Relaxed structures from a DFT study of these cases:
- a 2-atom W cluster on hydroxylated α-Al2O3(0001), with 15.3 bridging OH per nm²
- a single W adatom on hydroxylated α-Al2O3(0001), with 15.3 bridging OH per nm²
- a 3-atom W cluster on hydroxylated α-Al2O3(0001), with 15.3 bridging OH per nm²
- a 4-atom W cluster on hydroxylated α-Al2O3(0001), with 15.3 bridging OH per nm²
- a 5-atom W cluster on hydroxylated α-Al2O3(0001), with 15.3 bridging OH per nm²
- a 6-atom W cluster on hydroxylated α-Al2O3(0001), with 15.3 bridging OH per nm²

They can include metastable forms and reference structures, such as a clean host or a free molecule. Learned potentials proposed many of the starting structures, and made any amorphous part.

A slab (Al49H21O84W6), relaxed in r2SCAN+rVV10 with the first 35 atoms held:
160
Lattice="12.5758 0 0 -6.2879 10.891 0 0 0 26" pbc="T T F"
Al 0.001 0 2
Al 8.085 1.556 2
Al 3.594 3.112 2
Al -0.897 4.668 2
Al 7.187 6.224 2
Al 2.696 7.78 2
Al -1.796 9.336 2
O 11.002 0.59 2.137
O 1.299 1.069 2.137
O 3.871 1.453 2.137
O 6.511 2.146 2.137
O 9.383 2.625 2.137
O -0.621 3.009 2.137
O 2.019 3.702 2.137
O 4.892 4.181 2.137
O 7.464 4.565 2.137
O -2.472 5.258 2.137
O 0.401 5.737 2.137
O 2.972 6.121 2.137
O 5.612 6.814 2.137
O -4.091 7.293 2.137
O -1.519 7.677 2.137
O 1.121 8.369 2.137
O 3.994 8.848 2.137
O 6.565 9.233 2.137
O -3.37 9.925 2.137
O -0.498 10.404 2.137
O 2.074 10.788 2.137
Al 5.39 1.038 3.002
Al 0.899 2.594 3.002
Al 8.984 4.149 3.002
Al 4.492 5.705 3.002
Al 0.001 7.261 3.002
Al -4.49 8.817 3.002
Al 3.594 10.373 3.002
Al 2.696 0.519 3.283
Al 10.781 2.072 3.279
Al 6.287 3.631 3.28
Al 1.799 5.188 3.281
Al -2.694 6.745 3.279
Al 5.388 8.299 3.284
Al 0.899 9.852 3.283
O 4.275 0.065 4.285
O 6.784 0.561 4.276
O 9.6 0.932 4.277
O -0.212 1.617 4.278
O 2.298 2.111 4.282
O 5.106 2.488 4.282
O 7.862 3.18 4.277
O 10.378 3.673 4.273
O 0.617 4.044 4.269
O 3.382 4.732 4.28
O 5.895 5.224 4.281
O 8.694 5.6 4.281
O -1.116 6.29 4.274
O 1.4 6.78 4.278
O 4.21 7.154 4.281
O 6.97 7.849 4.282
O -3.092 8.338 4.282
O -0.283 8.711 4.281
O 2.482 9.397 4.278
O 4.992 9.896 4.285
O -4.774 10.27 4.286
Al 8.082 1.553 5.134
Al -0.894 4.669 5.126
Al 7.183 6.228 5.144
Al 0.001 0 5.161
Al 3.597 3.111 5.156
Al 2.698 7.776 5.159
Al -1.794 9.334 5.159
Al 5.382 1.034 5.621
Al 0.908 2.59 5.607
Al 8.978 4.153 5.604
Al 4.487 5.704 5.617
Al 0.006 7.258 5.613
Al -4.494 8.826 5.617
Al 3.592 10.367 5.617
O 8.34 0.104 6.436
O 9.169 2.513 6.437
O -0.63 3.211 6.423
O 11.193 0.491 6.481
O 1.103 0.97 6.493
O 3.869 1.676 6.475
O 6.685 2.034 6.486
O 2.211 3.593 6.456
O 4.716 4.075 6.472
O 7.476 4.773 6.496
O -2.297 5.163 6.46
O 0.209 5.621 6.455
O 2.971 6.342 6.467
O 5.803 6.696 6.464
O 8.301 7.182 6.463
O -1.513 7.895 6.468
O 1.31 8.249 6.466
O 3.814 8.74 6.47
O 6.561 9.458 6.472
O -3.184 9.812 6.475
O -0.682 10.293 6.472
Al 2.7 0.515 7.416
Al 10.739 2.092 7.361
Al 6.277 3.621 7.415
Al 1.806 5.184 7.411
Al -2.686 6.768 7.364
Al 5.393 8.295 7.407
Al 0.9 9.829 7.404
Al 12.55 0.019 7.744
Al 8.06 1.517 7.686
Al 3.571 3.132 7.726
Al -0.89 4.625 7.662
Al 7.165 6.231 7.702
Al 2.677 7.788 7.739
Al -1.805 9.365 7.742
O 9.614 1.052 8.498
O -2.03 3.537 8.541
O 0.642 4.204 8.521
O 6.944 0.43 8.616
O 2.426 2.011 8.594
H 0.422 2.147 8.62
O 5.111 2.673 8.606
H 8.482 3.641 8.576
O 3.185 4.655 8.621
O 6.087 5.097 8.628
O -1.341 6.133 8.65
O 1.527 6.666 8.6
O 4.224 7.316 8.569
O 6.778 7.752 8.616
O -2.923 8.222 8.602
H 7.507 8.395 8.644
O -0.274 8.864 8.573
O 2.274 9.311 8.621
O 5.142 9.784 8.614
O -4.773 10.439 8.582
O -2.223 10.879 8.636
H 4.808 0.61 8.699
O -0.378 1.584 8.711
O 7.713 3.042 8.674
H 3.926 5.28 8.656
O 8.726 5.849 8.665
H 3.017 9.937 8.665
H -0.579 6.725 8.796
H 7.322 0.169 9.462
H 9.576 1.3 9.454
H 2.691 1.802 9.493
H 5.176 3.025 9.497
H 0.645 4.315 9.484
H 6.443 4.925 9.51
H 1.805 6.387 9.476
H 8.556 6.388 9.464
H 4.393 7.514 9.491
H -2.639 7.992 9.495
H -0.1 9.068 9.493
H 5.44 9.552 9.496
H -4.598 10.632 9.504
W -2.393 4.889 10.294
W -1.446 2.665 10.464
W 8.473 3.088 11.005
H 8.984 1.282 11.317
W -0.974 3.937 12.456
W 9.313 4.765 12.545
W 9.944 2.229 12.732

A slab (Al49H21O84W6, net moment 2 μB), relaxed in PBEsol with the first 35 atoms held:
160
Lattice="12.5758 0 0 -6.2879 10.891 0 0 0 26" pbc="T T F"
Al 0.001 0 2
Al 8.085 1.556 2
Al 3.594 3.112 2
Al -0.897 4.668 2
Al 7.187 6.224 2
Al 2.696 7.78 2
Al -1.796 9.336 2
O 11.002 0.59 2.137
O 1.299 1.069 2.137
O 3.871 1.453 2.137
O 6.511 2.146 2.137
O 9.383 2.625 2.137
O -0.621 3.009 2.137
O 2.019 3.702 2.137
O 4.892 4.181 2.137
O 7.464 4.565 2.137
O -2.472 5.258 2.137
O 0.401 5.737 2.137
O 2.972 6.121 2.137
O 5.612 6.814 2.137
O -4.091 7.293 2.137
O -1.519 7.677 2.137
O 1.121 8.369 2.137
O 3.994 8.848 2.137
O 6.565 9.233 2.137
O -3.37 9.925 2.137
O -0.498 10.404 2.137
O 2.074 10.788 2.137
Al 5.39 1.038 3.002
Al 0.899 2.594 3.002
Al 8.984 4.149 3.002
Al 4.492 5.705 3.002
Al 0.001 7.261 3.002
Al -4.49 8.817 3.002
Al 3.594 10.373 3.002
Al 2.695 0.518 3.295
Al 10.781 2.074 3.294
Al 6.288 3.629 3.29
Al 1.796 5.188 3.293
Al -2.69 6.744 3.29
Al 5.389 8.301 3.292
Al 0.898 9.853 3.295
O 4.275 0.062 4.29
O 6.787 0.558 4.293
O 9.602 0.935 4.295
O -0.217 1.622 4.294
O 2.294 2.11 4.288
O 5.111 2.485 4.288
O 7.869 3.174 4.291
O 10.381 3.664 4.29
O 0.618 4.042 4.29
O 3.373 4.736 4.282
O 5.887 5.23 4.284
O 8.705 5.601 4.28
O -1.112 6.29 4.287
O 1.398 6.781 4.285
O 4.21 7.158 4.291
O 6.968 7.851 4.285
O -3.095 8.335 4.288
O -0.28 8.711 4.288
O 2.477 9.406 4.29
O 4.993 9.893 4.293
O -4.776 10.266 4.296
Al 7.191 6.226 5.133
Al -0.002 0.003 5.177
Al 8.089 1.551 5.17
Al 3.589 3.111 5.153
Al -0.891 4.667 5.167
Al 2.689 7.781 5.17
Al -1.792 9.328 5.171
Al 5.383 1.023 5.623
Al 0.895 2.591 5.635
Al 8.994 4.146 5.616
Al 4.478 5.718 5.62
Al 0.004 7.256 5.629
Al -4.491 8.824 5.623
Al 3.588 10.377 5.629
O 4.691 4.069 6.444
O 7.454 4.774 6.445
O 8.357 0.128 6.49
O 11.188 0.475 6.497
O 1.115 0.953 6.493
O 3.865 1.665 6.473
O 6.697 2.031 6.5
O 9.181 2.526 6.513
O -0.624 3.228 6.49
O 2.204 3.586 6.494
O -2.275 5.148 6.463
O 0.227 5.625 6.489
O 2.963 6.341 6.477
O 5.812 6.731 6.488
O 8.297 7.19 6.477
O -1.519 7.899 6.479
O 1.308 8.253 6.488
O 3.8 8.743 6.474
O 6.569 9.439 6.511
O -3.182 9.807 6.489
O -0.679 10.293 6.489
Al 6.252 3.615 7.337
Al 2.701 0.501 7.427
Al 10.784 2.069 7.436
Al 1.805 5.182 7.442
Al -2.671 6.736 7.409
Al 5.36 8.32 7.402
Al 0.904 9.844 7.424
Al 3.572 3.088 7.734
Al -0.913 4.687 7.749
Al 7.204 6.227 7.682
Al -0.009 0.025 7.775
Al 8.054 1.57 7.771
Al 2.681 7.782 7.763
Al -1.816 9.347 7.765
O 6.023 5.087 8.527
O 8.734 5.727 8.512
O 9.592 1.104 8.623
O 2.446 1.976 8.649
O 5.131 2.656 8.586
O 10.49 3.569 8.61
H 8.541 3.716 8.586
O 0.614 4.202 8.63
O 3.25 4.655 8.58
H 5.08 5.403 8.609
O -1.31 6.217 8.647
O 4.261 7.326 8.563
O -2.979 8.214 8.621
O -0.27 8.856 8.597
O 5.134 9.771 8.617
O -4.759 10.406 8.613
O 6.924 0.45 8.651
H 4.842 0.609 8.694
O -0.428 1.547 8.671
H 0.321 2.189 8.716
O 7.697 3.189 8.714
O 1.563 6.654 8.662
H -0.548 6.845 8.672
H 7.654 8.314 8.745
O 2.275 9.321 8.65
H 3.038 9.945 8.674
O -2.211 10.875 8.662
O 6.853 7.713 8.813
H 7.307 0.16 9.495
H 9.759 1.354 9.543
H 2.866 1.692 9.479
H 5.177 2.988 9.526
H -1.805 3.353 9.514
H 0.712 4.534 9.537
H 8.794 5.876 9.492
H 4.387 7.404 9.541
H -2.676 7.898 9.491
H -0.093 9.081 9.521
H 5.324 9.524 9.537
H -4.588 10.686 9.523
H 3.197 4.704 9.563
H 1.914 6.473 9.56
W 6.917 4.438 10.481
W 6.674 6.904 10.871
W 4.752 5.715 11.74
W 8.146 5.63 12.286
W 6.053 3.853 12.635
W 6.257 6.089 13.605

A slab (Al49H21O84W6, net moment 2 μB), relaxed in rev-vdW-DF2 with the first 35 atoms held:
160
Lattice="12.5758 0 0 -6.2879 10.891 0 0 0 26" pbc="T T F"
Al 0.001 0 2
Al 8.085 1.556 2
Al 3.594 3.112 2
Al -0.897 4.668 2
Al 7.187 6.224 2
Al 2.696 7.78 2
Al -1.796 9.336 2
O 11.002 0.59 2.137
O 1.299 1.069 2.137
O 3.871 1.453 2.137
O 6.511 2.146 2.137
O 9.383 2.625 2.137
O -0.621 3.009 2.137
O 2.019 3.702 2.137
O 4.892 4.181 2.137
O 7.464 4.565 2.137
O -2.472 5.258 2.137
O 0.401 5.737 2.137
O 2.972 6.121 2.137
O 5.612 6.814 2.137
O -4.091 7.293 2.137
O -1.519 7.677 2.137
O 1.121 8.369 2.137
O 3.994 8.848 2.137
O 6.565 9.233 2.137
O -3.37 9.925 2.137
O -0.498 10.404 2.137
O 2.074 10.788 2.137
Al 5.39 1.038 3.002
Al 0.899 2.594 3.002
Al 8.984 4.149 3.002
Al 4.492 5.705 3.002
Al 0.001 7.261 3.002
Al -4.49 8.817 3.002
Al 3.594 10.373 3.002
Al 2.695 0.518 3.303
Al 10.781 2.074 3.302
Al 6.288 3.628 3.298
Al 1.796 5.188 3.301
Al -2.69 6.744 3.298
Al 5.389 8.301 3.3
Al 0.898 9.853 3.303
O 4.274 0.062 4.301
O 6.789 0.558 4.303
O 9.601 0.936 4.305
O -0.218 1.621 4.304
O 2.296 2.11 4.298
O 5.11 2.487 4.297
O 7.868 3.174 4.301
O 10.382 3.664 4.299
O 0.617 4.043 4.3
O 3.372 4.735 4.292
O 5.889 5.229 4.293
O 8.704 5.603 4.29
O -1.112 6.289 4.297
O 1.399 6.781 4.295
O 4.209 7.159 4.301
O 6.967 7.85 4.295
O -3.093 8.336 4.298
O -0.281 8.713 4.298
O 2.476 9.405 4.3
O 4.995 9.893 4.303
O -4.776 10.268 4.307
Al 7.191 6.226 5.147
Al -0.002 0.003 5.191
Al 8.088 1.551 5.185
Al 3.589 3.112 5.168
Al -0.892 4.667 5.181
Al 2.689 7.781 5.184
Al -1.792 9.328 5.186
Al 5.383 1.023 5.64
Al 8.994 4.146 5.632
Al 4.479 5.718 5.635
Al 0.004 7.257 5.645
Al -4.49 8.825 5.64
Al 3.588 10.378 5.646
Al 0.895 2.59 5.652
O 8.357 0.126 6.513
O 11.187 0.477 6.517
O 1.116 0.954 6.514
O 3.864 1.664 6.495
O 6.696 2.034 6.518
O 9.184 2.526 6.533
O -0.625 3.226 6.513
O 2.202 3.588 6.514
O 4.693 4.07 6.465
O 7.454 4.774 6.467
O -2.276 5.15 6.482
O 0.228 5.625 6.509
O 2.963 6.339 6.499
O 5.81 6.73 6.507
O 8.298 7.192 6.497
O -1.519 7.897 6.501
O 1.307 8.255 6.507
O 3.803 8.743 6.495
O 6.569 9.437 6.533
O -3.183 9.809 6.51
O -0.677 10.294 6.511
Al 6.254 3.617 7.363
Al -2.67 6.737 7.434
Al 5.361 8.317 7.428
Al 2.701 0.501 7.456
Al 10.784 2.068 7.465
Al 1.804 5.182 7.465
Al 0.904 9.844 7.453
Al 7.204 6.228 7.707
Al -0.009 0.023 7.802
Al 8.054 1.572 7.798
Al 3.573 3.089 7.759
Al -0.913 4.686 7.776
Al 2.682 7.783 7.787
Al -1.814 9.347 7.792
O 8.732 5.729 8.54
O 5.13 2.655 8.61
O 10.489 3.573 8.64
H 8.536 3.714 8.619
O 3.251 4.656 8.612
O 6.026 5.091 8.564
H 5.087 5.41 8.641
O 4.259 7.322 8.593
O -0.27 8.86 8.63
O 5.133 9.771 8.647
O -4.76 10.408 8.644
O 6.92 0.457 8.679
H 4.838 0.605 8.738
O 9.591 1.106 8.655
O -0.427 1.543 8.703
O 2.442 1.985 8.678
O 7.696 3.187 8.741
O 0.616 4.204 8.659
O -1.31 6.213 8.676
O 1.557 6.66 8.684
H -0.552 6.839 8.716
O -2.977 8.217 8.651
O 2.278 9.318 8.681
H 3.036 9.943 8.719
O -2.21 10.873 8.692
H 0.32 2.181 8.761
O 6.851 7.709 8.839
H 7.642 8.317 8.779
H 2.82 1.724 9.534
H 8.818 5.874 9.514
H -2.699 7.93 9.539
H 7.258 0.197 9.551
H 9.756 1.336 9.582
H 5.178 2.956 9.555
H -1.845 3.383 9.561
H 0.704 4.507 9.577
H 3.178 4.684 9.593
H 1.862 6.496 9.598
H 4.38 7.415 9.568
H -0.097 9.062 9.56
H 5.297 9.553 9.578
H -4.591 10.66 9.564
W 6.916 4.438 10.551
W 6.681 6.918 10.94
W 4.755 5.735 11.842
W 8.174 5.638 12.348
W 6.051 3.843 12.714
W 6.29 6.085 13.702
